Relaxed structures: Re3Zr on amorphous SiO2

The learned potential PET-MAD made the oxide and the electrode by melting and quenching. DFT then relaxed the atoms toward forces of 0.1 eV/Å.

A periodic stack of oxide and electrode (O68Re54Si34Zr18), relaxed in r2SCAN:
174
Lattice="10.5 0 0 0 10.5 0 0 0 25.9593" pbc="T T T"
O 3.801 7.794 0.015
O 4.127 2.136 0.056
O 5.057 10.197 0.088
Si 2.202 7.559 0.207
O 8.402 3.502 0.346
O 6.448 7.985 0.299
O 1.725 6.007 0.378
O 8.81 9.276 0.377
Si 5.003 8.671 0.644
Si 2.913 2.817 0.843
O 6.614 1.578 1.031
Si 7.828 8.224 1.118
O 8.683 6.834 1.396
O 1.758 8.516 1.448
Si 7.935 2.415 1.466
O 2.122 1.72 1.714
O 3.534 3.943 1.829
O 9.144 1.398 1.861
O 4.801 8.616 2.264
O 7.362 8.619 2.632
O 7.486 3.232 2.78
Si 1.567 9.163 2.937
O 0.053 9.802 2.897
Si 8.849 6.484 2.956
Si 9.768 0.708 3.208
Si 2.009 1.518 3.313
Si 3.664 4.018 3.438
Si 5.913 8.784 3.442
O 2.453 10.445 3.491
O 9.81 5.25 3.562
O 7.41 6.213 3.696
O 0.464 1.666 3.794
O 5.212 4.051 3.878
O 3.012 5.429 3.886
O 9.709 7.562 3.893
O 6.012 10.311 3.89
O 2.92 2.672 4.028
O 2.058 7.978 3.959
Si 6.633 3.322 4.14
O 8.571 0.563 4.28
Si 10.157 6.28 4.829
Si 2.495 6.654 4.791
O 5.537 7.946 4.768
Si 7.049 0.528 4.892
O 6.36 1.975 4.917
O 7.565 4.105 5.211
Si 7.464 5.696 5.239
O 1.088 6.182 5.507
O 8.895 6.244 5.924
O 3.526 6.901 6.028
O 6.191 5.978 6.164
Si 5.19 7.388 6.356
O 7.114 10.44 6.372
Zr 1.652 10.362 7.242
Zr 8.545 0.472 7.921
Re 5.592 10.412 8.065
Zr 3.668 1.999 8.231
Zr 8.933 7.124 8.172
Zr 6.764 4.729 8.402
Zr 2.817 6.759 8.372
Re 0.413 1.901 8.636
Re 9.939 4.28 8.729
Re 5.476 7.773 8.765
Re 0.221 9.199 9.102
Re 3.386 9.572 9.151
Re 6.074 2.04 9.385
Re 7.584 9.063 9.48
Re 2.05 3.755 9.567
Re 8.54 2.551 9.835
Re 4.583 4.821 9.827
Re 0.59 6.189 9.833
Re 1.842 0.714 10.233
Re 6.83 6.712 10.713
Re 5.536 10.154 10.661
Re 9.604 0.291 10.909
Re 8.854 5.098 10.884
Re 4.04 7.395 10.87
Re 9.359 7.791 10.896
Re 1.579 8.306 11.138
Re 6.632 3.896 11.339
Zr 3.947 2.198 11.498
Re 2.441 5.328 11.514
Re 7.235 1.369 11.658
Zr 0.304 3.098 11.759
Re 7.653 9.244 12.165
Re 3.469 9.747 12.276
Re 4.881 5.347 12.392
Re 0.157 6.143 12.539
Re 1.102 0.474 12.656
Re 5.546 7.937 12.843
Re 10.159 8.882 13.043
Re 8.086 6.644 13.221
Re 5.803 0.155 13.357
Re 8.425 4.207 13.526
Re 5.928 2.862 13.652
Zr 2.731 7.123 13.816
Re 3.312 4.01 13.974
Zr 8.76 1.135 14.068
Re 3.648 1.323 14.285
Re 0.854 4.529 14.404
Re 1.198 2.001 14.648
Re 2.005 9.758 14.812
Zr 5.783 5.746 14.91
Re 10.352 7.279 14.981
Re 4.442 9.084 14.982
Zr 7.535 8.753 15.157
Re 10.132 9.7 15.728
Re 8.45 5.829 15.821
Re 5.935 0.76 15.851
Re 7.131 3.208 15.881
Re 4.483 2.974 16.131
Re 9.748 3.206 16.079
Re 3.142 5.276 16.188
Re 1.931 7.844 16.554
Re 0.624 5.567 16.784
Re 4.421 7.393 16.78
Re 0.469 1.227 16.931
Zr 3.256 0.398 17.173
Zr 8.151 0.782 17.372
Re 7.107 7.113 17.445
Re 5.792 9.297 17.548
Zr 1.939 3.297 17.735
Zr 9.692 8.048 17.815
Zr 5.59 4.811 17.861
Zr 8.897 4.624 18.146
O 3.31 0.314 19.198
O 7.811 0.654 19.865
Si 4.932 8.93 19.866
O 9.839 9.184 19.965
O 2.948 2.73 20.121
O 4.742 4.81 20.069
O 5.643 2.474 20.437
O 5.555 7.402 20.395
Si 2.765 1.085 20.451
O 5.592 10.33 20.629
Si 8.482 9.872 20.706
O 1.253 0.596 20.768
Si 6.469 1.132 20.779
Si 4.324 3.364 20.784
Si 5.184 6.057 21.123
O 3.721 8.913 21.112
Si 0.295 9.9 21.193
O 7.505 8.858 21.484
O 9.459 0.073 21.834
O 3.61 0.923 21.843
O 6.392 5.341 22.018
O 3.887 6.185 22.116
O 7.171 1.338 22.228
O 0.883 8.795 22.21
O 3.985 3.633 22.341
Si 3.97 9.9 22.382
Si 6.79 8.778 22.966
O 5.446 9.701 23.102
Si 3.738 4.996 23.216
O 6.244 7.358 23.448
Si 6.398 5.772 23.616
O 2.84 9.743 23.58
Si 7.523 1.783 23.738
O 8.328 3.188 23.686
Si 1.355 9.122 23.744
O 2.289 5.074 23.906
O 8.065 9.032 23.918
O 5.012 5.148 24.242
O 0.128 9.958 24.436
O 6.081 1.752 24.472
O 7.684 5.446 24.542
O 8.495 0.898 24.687
O 1.49 7.873 24.744
Si 9.054 9.902 24.839
Si 8.717 4.225 24.882
O 10.259 4.765 24.862
Si 1.352 4.859 25.225
O 1.81 3.436 25.818
Si 5.469 1.262 25.888

A periodic stack of oxide and electrode (O68Re54Si34Zr18), relaxed in r2SCAN:
174
Lattice="10.5 0 0 0 10.5 0 0 0 27.2725" pbc="T T T"
O 3.863 0.269 0.086
O 1.514 5.921 0.145
O 2.975 3.748 0.599
O 5.605 8.881 0.824
Si 7.014 8.102 0.861
O 8.19 9.172 1.147
O 10.358 7.783 1.173
Si 4.535 9.985 1.304
Si 0.752 6.465 1.47
O 1.962 1.59 1.923
Si 9.584 8.99 1.944
Si 2.749 3.025 2.047
O 10.326 5.239 2.026
O 3.313 9.147 1.976
O 10.379 10.393 1.955
O 6.916 6.997 2.082
O 5.273 0.577 2.244
O 1.806 6.993 2.603
Si 0.599 1.131 2.7
O 10.201 2.508 2.751
O 4.379 6.857 2.841
O 4.103 2.771 2.879
Si 3.106 7.868 2.939
O 1.84 3.976 2.994
Si 0.22 4.036 3.062
Si 5.869 7.274 3.276
Si 4.945 1.536 3.503
O 9.227 8.562 3.46
O 5.939 8.907 3.678
O 0.972 0.584 4.197
O 6.195 2.195 4.279
O 3.053 8.519 4.432
O 10.224 4.48 4.511
O 4.119 0.587 4.562
O 7.578 4.479 4.741
O 6.193 6.893 4.856
Si 9.188 8.307 5.048
Si 6.294 8.505 5.234
Si 8.976 5.109 5.321
O 9.141 6.72 5.293
Si 3.657 9.741 5.301
Si 6.83 3.166 5.43
O 7.778 8.917 5.69
O 10.463 9.076 5.681
Si 0.813 10.476 5.696
O 4.997 9.075 6.13
O 8.069 2.367 6.161
O 2.388 10.145 6.275
O 5.817 3.578 6.616
O 0.211 1.016 6.721
O 9.131 4.622 6.861
Si 8.633 3.164 7.498
Zr 4.494 8.304 8.389
Re 2.633 10.145 8.645
Zr 10.318 0.908 8.722
Zr 5.772 3.667 8.688
Zr 2.599 3.209 9.092
Re 1.759 7.233 9.186
Re 8.269 5.633 9.507
Re 7.532 0.412 9.637
Re 0.507 5.116 9.747
Re 4.537 0.711 9.837
Re 8.402 3.012 9.759
Zr 8.824 8.368 9.848
Re 5.927 6.407 9.851
Re 3.534 5.677 10.113
Re 0.955 9.347 10.33
Re 6.03 9.087 10.567
Re 0.285 2.799 10.693
Re 2.098 1.101 11.009
Re 4.303 2.845 11.217
Zr 3.446 8.494 11.235
Re 6.648 4.358 11.338
Re 9.352 0.467 11.427
Re 6.773 1.755 11.53
Re 1.078 6.888 11.659
Re 9.393 5.473 11.751
Re 7.496 7.146 11.95
Zr 2.067 4.195 12.299
Re 4.805 0.254 12.381
Re 4.734 5.756 12.42
Re 8.905 3.16 12.633
Re 9.785 8.368 12.666
Re 7.457 9.874 12.681
Re 1.345 10.008 12.926
Re 0.55 2.021 13.298
Re 5.437 8.103 13.281
Re 3.083 1.599 13.598
Re 2.747 6.897 13.596
Re 5.103 3.204 13.655
Zr 7.147 5.137 13.952
Re 7.227 1.922 14.064
Zr 0.063 5.671 14.408
Zr 9.436 0.24 14.511
Re 3.314 9.191 14.492
Re 3.458 4.74 14.857
Zr 8.015 8.011 14.998
Zr 5.707 0.024 15.104
Re 0.654 8.52 15.141
Re 1.503 3.133 15.295
Re 9.069 3.173 15.388
Re 1.744 0.391 15.768
Zr 5.169 7.122 15.938
Re 3.903 2.316 16.034
Re 6.343 3.394 16.327
Re 2.372 6.874 16.308
Re 8.28 5.393 16.54
Re 7.679 1.271 16.857
Re 10.359 1.465 16.95
Re 0.326 4.56 17.013
Re 10.143 7.064 17.085
Re 3.829 10.133 17.141
Re 9.374 9.611 17.162
Re 3.997 4.647 17.362
Re 6.242 9.309 17.431
Re 7.712 7.477 17.956
Re 5.255 1.597 18.059
Zr 1.421 8.998 18.143
Zr 2.317 2.392 18.206
Re 6.465 5.27 18.256
Re 2.015 5.765 18.389
Zr 8.666 3.245 18.455
Zr 4.364 7.208 18.965
Zr 7.441 10.37 19.375
O 0.303 2.986 19.904
Si 4.456 2.225 20.383
O 2.654 2.157 20.471
Si 7.659 5.563 20.457
O 8.801 4.241 20.757
O 4.32 6.409 20.813
O 0.445 8.374 20.931
O 8.684 6.808 20.979
O 6.445 9.75 20.991
Si 1.161 2.102 21.063
O 4.641 3.72 21.055
Si 10.393 4.154 21.07
O 0.68 0.574 21.183
O 0.511 5.651 21.212
Si 10.173 7.028 21.544
O 4.712 1.2 21.652
Si 4.968 5.183 21.656
O 6.591 5.385 21.695
Si 0.518 9.669 21.966
Si 5.517 10.384 22.113
O 0.644 3.185 22.197
O 4.424 9.29 22.644
O 9.538 9.685 22.671
O 1.776 9.463 22.945
O 4.409 5.214 23.199
O 10.159 7.307 23.179
O 6.541 0.331 23.305
Si 3.178 8.964 23.614
Si 9.301 8.547 23.848
O 3.074 7.386 23.962
O 7.861 7.883 24.158
O 0.072 1.534 24.38
Si 4.053 6.172 24.44
Si 6.547 0.382 24.902
O 5.441 6.883 24.941
O 3.397 9.77 24.991
O 9.773 9.446 25.149
Si 6.684 7.841 25.29
Si 9.627 0.578 25.384
O 8.026 0.907 25.385
O 5.238 1.231 25.382
O 6.269 9.392 25.481
O 2.56 1.637 25.552
O 3.316 5.29 25.623
Si 1.008 2.076 25.661
Si 3.782 0.61 25.799
O 1.133 3.671 25.996
O 0.01 1.175 26.668
Si 2.26 4.658 26.697
O 7.264 7.349 26.729

A periodic stack of oxide and electrode (O68Re54Si34Zr18), relaxed in r2SCAN:
174
Lattice="10.5 0 0 0 10.5 0 0 0 27.122" pbc="T T T"
Si 2.372 5.44 0.103
O 0.769 5.544 0.43
Si 10.214 6.79 0.416
Si 0.977 9.567 0.371
O 0.036 2.079 0.45
O 0.543 8.102 0.826
O 5.545 8.884 1.197
O 3.205 4.643 1.268
Si 3.546 3.036 1.401
O 8.968 6.667 1.428
O 1.143 0.02 1.659
Si 0.797 1.594 1.817
O 2.191 2.375 2.005
O 4.811 2.617 2.36
Si 6.132 9.387 2.64
O 6.452 0.511 2.653
Si 8.591 7.295 2.871
O 7.449 8.447 2.867
O 10.311 1.771 3.089
Si 5.787 1.819 3.449
O 9.947 7.93 3.487
O 8.194 5.972 3.727
O 5.04 9.146 3.85
O 6.726 2.831 4.331
O 1.752 6.852 4.348
O 10.017 3.973 4.385
Si 10.072 2.356 4.575
O 3.942 5.148 4.609
O 5.017 1.107 4.678
Si 0.328 7.526 4.783
O 2.887 2.633 4.87
Si 9.069 5.213 4.858
O 2.804 10.437 4.87
Si 4.423 10.137 5.001
Si 2.872 6.221 5.33
O 0.689 1.643 5.54
O 8.784 1.95 5.497
Si 2.278 1.287 5.593
Si 3.443 3.952 5.597
O 9.981 6.347 5.561
O 0.548 8.817 5.676
Si 7.409 2.869 5.942
O 7.963 4.564 5.871
O 2.196 4.917 6.204
O 3.64 7.3 6.188
O 4.793 9.884 6.564
O 4.179 3.524 6.96
O 2.678 1.301 7.176
Si 0.344 9.22 7.298
Zr 9.554 1.301 7.922
Zr 4.374 8.204 7.874
Re 7.978 5.082 7.961
Zr 4.893 1.132 8.139
Zr 1.96 3.245 8.07
Re 7.213 2.779 8.498
Zr 5.066 4.282 8.777
Zr 8.773 8.428 8.775
Re 1.742 7.844 8.923
Zr 1.869 0.032 9.067
Re 9.807 3.861 9.069
Re 6.74 6.61 9.533
Re 7.372 0.24 9.594
Re 4.286 6.465 10.061
Re 9.472 6.078 10.162
Re 5.907 8.897 10.224
Re 3.213 2.602 10.445
Zr 1.687 5.391 10.359
Re 0.767 2.31 10.517
Re 9.782 0.053 10.709
Re 4.459 0.392 10.712
Re 8.559 2.279 10.777
Re 3.224 8.574 10.909
Re 6.05 2.457 11.004
Re 0.544 8.323 11.018
Re 7.357 4.76 11.147
Re 8.387 7.931 11.585
Re 4.324 4.556 11.71
Re 9.92 4.192 11.918
Re 1.839 0.148 11.972
Zr 7.074 10.28 12.371
Re 2.879 6.659 12.577
Zr 5.805 7.071 12.684
Re 0.073 6.593 12.853
Re 1.833 4.269 12.98
Re 9.892 9.752 13.149
Zr 3.737 1.978 13.16
Re 0.533 1.98 13.281
Re 4.185 9.675 13.338
Re 8.443 2.318 13.448
Re 6.136 3.938 13.428
Re 8.162 5.416 13.6
Re 1.782 8.614 13.68
Re 8.18 7.876 14.22
Re 6.186 1.333 14.446
Re 3.946 5.021 14.377
Re 10.197 4.223 14.68
Re 1.629 0.324 14.858
Re 3.905 7.633 14.996
Re 6.123 9.274 15.028
Re 1.436 6.189 15.096
Re 8.52 0.105 15.152
Re 2.375 3.048 15.36
Re 10.382 8.337 15.402
Re 7.768 3.528 15.67
Re 5.096 3.122 15.82
Zr 6.307 6.012 15.849
Re 4.013 0.561 15.886
Re 10.065 1.931 15.919
Re 9.217 6.065 16.218
Re 2.22 8.721 16.645
Re 7.921 8.261 16.745
Re 1.072 4.324 17.065
Zr 3.363 5.74 17.122
Re 5.133 8.424 17.09
Re 1.683 1.194 17.298
Zr 6.723 1.13 17.35
Zr 10.026 10.124 17.65
Zr 9.321 3.496 17.997
Zr 0.498 6.956 18.049
Re 3.503 10.239 18.12
Zr 3.861 2.653 18.19
O 5.657 2.028 19.346
Si 8.789 1.013 19.834
O 9.492 2.538 20.333
O 9.918 10.251 20.271
O 10.368 7.505 20.637
Si 5.957 1.384 20.797
O 7.519 0.91 20.891
O 4.958 0.087 20.97
O 0.23 4.813 21.044
Si 10.089 9.02 21.343
Si 10.009 3.427 21.595
Si 0.315 6.295 21.713
O 5.675 2.324 22.128
O 8.669 8.922 22.068
O 1.793 6.739 22.226
O 3.492 8.817 22.307
O 0.841 9.149 22.4
Si 4.714 9.859 22.407
O 0.534 2.604 22.564
O 8.782 3.933 22.57
O 6.104 9.134 22.796
Si 2.112 8.208 22.885
O 9.806 6.286 22.988
Si 7.644 9.12 23.283
O 4.38 0.531 23.497
Si 5.179 1.958 23.641
Si 9.215 4.971 23.769
O 8.037 10.453 24.108
Si 0.548 2.754 24.196
O 4.305 3.136 24.321
O 7.801 7.871 24.254
O 10.466 4.246 24.53
O 2.287 8.036 24.491
O 6.345 1.762 24.739
O 8.024 5.391 24.786
O 10.078 1.688 24.882
O 1.961 2.412 24.873
Si 7.269 0.62 25.377
Si 3.225 3.175 25.525
Si 8.018 6.887 25.479
O 2.703 4.668 25.836
O 4.603 8.381 25.802
Si 3.017 8.193 25.941
O 9.518 6.998 26.09
O 6.535 9.94 26.166
Si 9.816 1.213 26.396
O 8.214 1.295 26.501
O 10.315 10.182 26.546
O 6.874 7.289 26.57
O 2.366 9.481 26.672
Si 5.894 8.597 26.753
O 2.866 6.939 26.946
O 3.74 2.542 26.952

A periodic stack of oxide and electrode (O68Re54Si34Zr18), relaxed in r2SCAN:
174
Lattice="10.5 0 0 0 10.5 0 0 0 26.3503" pbc="T T T"
Si 1.755 2.462 0.078
Si 7.588 4.144 0.259
O 6.284 5.094 0.296
O 3.677 8.913 0.299
O 0.342 2.98 0.706
O 8.907 4.87 0.847
Si 4.808 5.52 0.82
O 8.587 9.466 1.145
O 7.336 2.835 1.188
O 2.827 2.313 1.269
O 0.889 5.46 1.4
Si 10.278 4.289 1.466
O 4.779 6.913 1.659
Si 3.714 8.133 1.735
O 4.298 4.379 1.838
O 2.239 7.588 2.068
O 10.116 7.631 2.261
O 5.196 1.967 2.418
Si 3.866 2.915 2.354
Si 0.947 6.729 2.405
Si 9.4 9.057 2.471
Si 6.731 2.436 2.62
O 4.085 9.136 2.933
O 0.017 10.157 2.888
O 10.022 3.985 3.049
O 7.693 1.341 3.357
O 6.699 3.694 3.684
O 8.308 8.988 3.685
O 3.243 3.067 3.834
O 0.955 6.076 3.9
O 7.463 6.449 3.869
Si 0.492 0.049 4.397
O 1.573 1.227 4.42
Si 0.149 4.739 4.35
Si 7.372 7.979 4.498
Si 4.438 9.172 4.507
O 5.872 8.441 4.691
O 4.56 0.236 4.906
Si 8.18 1.141 4.906
Si 2.229 2.589 5.023
O 9.644 0.585 5.137
O 1.051 9.243 5.134
O 1.063 3.726 5.159
Si 6.742 3.455 5.283
O 9.432 5.187 5.334
Si 8.005 5.896 5.312
O 3.415 8.446 5.521
O 8.138 2.641 5.638
O 7.045 0.298 5.683
O 5.555 2.508 5.775
Si 5.534 0.882 6.022
O 6.895 4.901 6.026
O 8.044 7.416 5.951
Si 2.044 8.857 6.429
O 2.808 2.483 6.51
O 5.102 0.471 7.485
Zr 8.68 2.781 8.15
Zr 2.796 3.807 8.192
Zr 9.534 6.921 8.41
Re 8.722 9.877 8.383
Zr 0.445 1.009 8.716
Zr 4.171 7.735 8.737
Re 1.579 8.746 8.67
Zr 6.089 5.18 8.931
Zr 3.507 0.498 9.016
Re 6.364 1.096 9.122
Re 7.218 8.364 9.538
Re 1.467 6.319 9.654
Re 10.321 4.231 9.768
Re 4.926 3 10.113
Re 10.117 8.879 10.246
Re 7.475 3.232 10.408
Re 8.387 0.541 10.523
Re 2.123 2.76 10.455
Re 3.584 5.417 10.525
Re 7.978 6.088 10.553
Re 5.506 9.955 10.663
Re 1.183 0.176 11.147
Re 5.419 7.213 11.105
Re 10.036 2.253 11.316
Re 10.204 6.627 11.521
Zr 2.474 8.082 11.545
Re 3.672 0.826 11.845
Re 6.142 4.885 12.148
Re 1.397 4.807 12.219
Zr 7.671 8.756 12.285
Re 3.777 3.545 12.357
Re 8.956 4.199 12.394
Zr 6.354 1.916 12.648
Re 4.648 8.984 12.86
Re 1.474 2.19 13.048
Re 10.361 9.121 13.026
Re 3.994 6.074 13.271
Re 8.673 6.401 13.644
Re 2.059 10.139 13.732
Zr 9.195 1.052 14.082
Re 4.01 1.696 14.356
Zr 1.033 6.923 14.407
Re 6.204 6.689 14.537
Re 2.437 4.115 14.56
Re 7.525 4.106 14.555
Re 5.048 4.068 14.736
Re 3.447 8.211 14.899
Re 8.817 8.514 14.965
Zr 6.124 9.59 15.043
Zr 10.261 4.026 15.111
Re 1.7 1.755 15.62
Re 6.368 1.669 15.675
Re 0.646 9.865 15.916
Re 3.518 5.85 16.062
Re 3.602 0 16.23
Re 8.638 6.078 16.312
Re 8.291 0.145 16.595
Re 7.878 3.238 16.816
Re 6.105 5.487 16.786
Re 10.075 1.872 16.972
Re 4.168 2.8 17.038
Re 0.744 6.071 17.12
Re 4.984 7.869 17.076
Re 1.919 3.779 17.232
Re 2.15 8.237 17.207
Re 7.417 8.136 17.267
Re 9.883 8.254 17.31
Zr 5.623 0.262 18.016
Zr 1.912 0.736 18.418
Zr 9.947 4.256 18.435
Zr 3.343 6.01 18.742
Re 3.72 8.868 18.897
Si 4.395 3.306 19.369
O 5.316 4.915 19.444
O 8.033 3.702 20.176
O 2.99 3.878 20.305
O 1.743 1.5 20.356
Si 6.451 4.273 20.48
O 5.538 2.92 20.64
O 0.103 3.603 20.63
Si 1.717 2.995 20.89
O 9.302 1.331 21.096
Si 9.156 2.945 21.136
O 0.167 9.397 21.116
O 8.722 7.23 21.377
O 6.7 5.447 21.584
Si 10.004 0.173 21.978
Si 9.753 8.321 21.993
Si 7.611 6.533 22.364
O 1.761 3.075 22.519
O 8.705 3.289 22.634
O 8.952 9.602 22.693
O 6.796 7.766 23.031
O 0.13 7.498 23.088
O 0.398 0.797 23.194
O 2.473 5.301 23.572
O 8.383 5.749 23.556
Si 1.576 3.977 23.827
Si 8.916 4.263 23.9
O 0.01 4.28 24.17
O 5.053 9.597 24.207
O 3.384 7.629 24.267
Si 6.418 8.653 24.325
Si 0.432 7.847 24.646
Si 0.63 0.246 24.714
O 1.231 9.256 24.651
Si 2.759 6.262 24.829
O 8.004 3.693 25.109
O 7.496 9.568 25.051
O 2.206 3.433 25.219
Si 4.317 8.531 25.215
O 1.293 6.706 25.384
O 9.721 0.236 25.503
O 5.719 7.677 25.454
O 9.575 8.064 25.497
O 1.627 1.059 25.66
Si 8.836 9.454 25.901
O 3.727 5.654 25.965

A periodic stack of oxide and electrode (O68Re54Si34Zr18), relaxed in r2SCAN:
174
Lattice="10.5 0 0 0 10.5 0 0 0 27.0888" pbc="T T T"
Si 1.278 0.164 0.01
Si 1.366 5.783 0.167
O 6.449 4.18 0.294
O 1.938 1.54 0.629
Si 1.06 2.921 0.628
O 7.734 9.697 0.719
O 5.428 7.492 0.758
O 1.696 4.368 0.886
O 1.52 9.424 1.012
O 0.906 6.859 1.274
O 10.332 2.837 1.683
Si 6.385 4.827 1.75
O 7.643 5.926 1.855
O 4.88 5.378 2.025
Si 1.656 8.111 1.965
Si 4.661 6.997 2.089
O 3.177 7.604 2.149
Si 8.064 9.949 2.3
O 9.67 10.109 2.375
O 7.378 0.849 2.843
O 6.978 4.028 3.079
O 7.693 8.666 3.241
Si 10.34 3.238 3.26
Si 8.096 5.253 3.305
O 5.398 7.488 3.415
O 0.961 8.491 3.38
O 1.385 0.557 3.525
O 9.589 4.677 3.472
Si 0.221 9.935 3.593
O 1.401 3.227 3.776
O 9.658 2.067 4.081
Si 6.785 7.701 4.203
Si 6.922 1.152 4.392
O 7.686 6.341 4.429
Si 1.679 1.801 4.543
O 6.247 10.206 4.677
O 3.212 1.588 4.916
O 5.689 2.116 4.887
O 9.941 10.096 5.009
O 8.017 1.419 5.536
Si 9.668 1.161 5.574
O 6.246 8.035 5.734
Si 4.504 1.55 5.837
O 0.755 1.692 5.881
Si 6.048 9.595 6.151
O 4.685 0.004 6.546
O 4.184 2.361 7.199
O 7.19 9.946 7.19
O 9.516 0.809 7.313
Si 8.524 10.146 8.103
Zr 0.952 8.098 8.3
Zr 3.374 0.771 8.663
Zr 3.901 3.828 8.66
Re 6.386 5.685 8.719
Re 9.018 5.926 8.938
Re 1.301 5.205 8.979
Re 9.99 1.825 9.15
Re 3.317 6.471 9.212
Re 9.155 8.364 9.627
Re 3.121 8.879 9.948
Zr 7.327 3.186 9.998
Re 5.527 7.642 9.959
Re 1.724 2.426 10.197
Re 8.361 0.437 10.332
Re 5.611 0.45 10.354
Re 10.048 4.149 10.375
Re 0.635 10.181 10.399
Re 5.171 5.102 10.812
Re 7.853 6.095 11.071
Zr 0.399 6.939 11.217
Re 4.559 2.568 11.326
Re 2.432 4.603 11.306
Re 7.36 8.705 11.498
Re 2.814 0.573 11.614
Re 3.502 6.943 11.754
Re 4.845 9.237 12.025
Zr 10.203 2.019 12.251
Re 9.659 9.54 12.387
Re 1.948 8.846 12.53
Zr 6.887 1.14 12.636
Re 6.658 4.022 12.597
Re 6.083 6.77 12.848
Re 9.108 4.696 12.885
Re 2.565 2.705 13.149
Re 4.178 5.017 13.552
Re 8.701 7.174 13.628
Zr 1.17 5.536 13.778
Re 4.19 0.151 13.989
Re 1.427 0.31 14.091
Re 6.758 9.217 14.068
Re 9.313 0.42 14.441
Zr 3.952 7.696 14.42
Zr 5.104 2.723 14.547
Re 0.357 8.377 14.526
Re 8.16 2.817 14.622
Re 7.096 5.187 14.895
Zr 0.38 2.624 15.426
Re 6.847 0.738 15.623
Re 2.663 4.067 15.731
Re 6.647 7.489 15.836
Re 2.909 1.549 15.909
Re 9.247 6.58 16.084
Re 8.681 9.148 16.106
Re 4.771 5.303 16.177
Re 1.956 6.993 16.228
Re 2.397 9.418 16.189
Re 4.889 9.805 16.331
Re 0.287 0.166 16.804
Re 8.815 4.046 16.796
Re 6.342 3.383 16.905
Re 0.797 4.887 17.232
Re 8.641 1.491 17.282
Re 4.686 7.51 17.377
Re 5.531 1.144 17.895
Zr 0.28 8.062 17.938
Zr 3.625 3.308 18.152
Zr 6.834 5.781 18.316
Re 2.831 5.918 18.261
Zr 7.086 9.539 18.262
Zr 2.827 0.336 18.474
Si 9.465 5.757 18.499
Zr 0.014 2.753 18.862
Zr 7.288 2.668 19.353
O 2.051 2.128 19.755
O 2.126 6.829 19.83
O 7.015 4.756 20.2
O 9.168 3.393 20.52
Si 8.283 4.588 21.228
Si 1.988 1.611 21.308
O 2.962 0.268 21.361
O 0.476 0.896 21.437
Si 2.443 6.657 21.392
O 9.065 5.956 21.577
O 10.005 8.469 21.581
O 3.37 5.32 21.653
O 3.141 8.086 21.802
O 1.077 6.448 22.241
Si 10.399 9.986 22.159
O 2.459 2.839 22.307
Si 10.051 6.982 22.35
Si 2.788 9.527 22.434
O 7.596 4.003 22.578
Si 3.482 4.101 22.746
O 4.97 3.424 22.816
O 8.966 10.392 22.771
O 1.243 9.593 22.988
O 6.979 1.599 23.393
Si 6.485 3.175 23.401
O 3.673 9.829 23.742
Si 8.292 0.791 23.933
O 9.597 6.949 23.908
O 3.131 4.905 24.147
O 9.482 1.81 24.373
O 2.591 7.642 24.618
O 6.503 3.703 24.908
Si 3.328 6.237 25.078
Si 3.058 9.16 25.098
O 8.017 10.377 25.236
O 4.901 6.587 25.29
Si 9.42 6.586 25.498
O 1.944 10.155 25.702
O 8.256 5.467 25.782
O 6.734 8.296 25.754
Si 9.744 2.024 25.955
Si 7.474 4.075 26.14
O 0.27 5.892 26.068
O 0.488 3.017 26.189
O 9.192 8.043 26.213
O 4.224 9 26.184
Si 5.324 7.813 26.287
Si 7.984 9.144 26.307
O 8.424 2.799 26.492
O 2.806 6.059 26.587
O 10.233 0.624 26.698
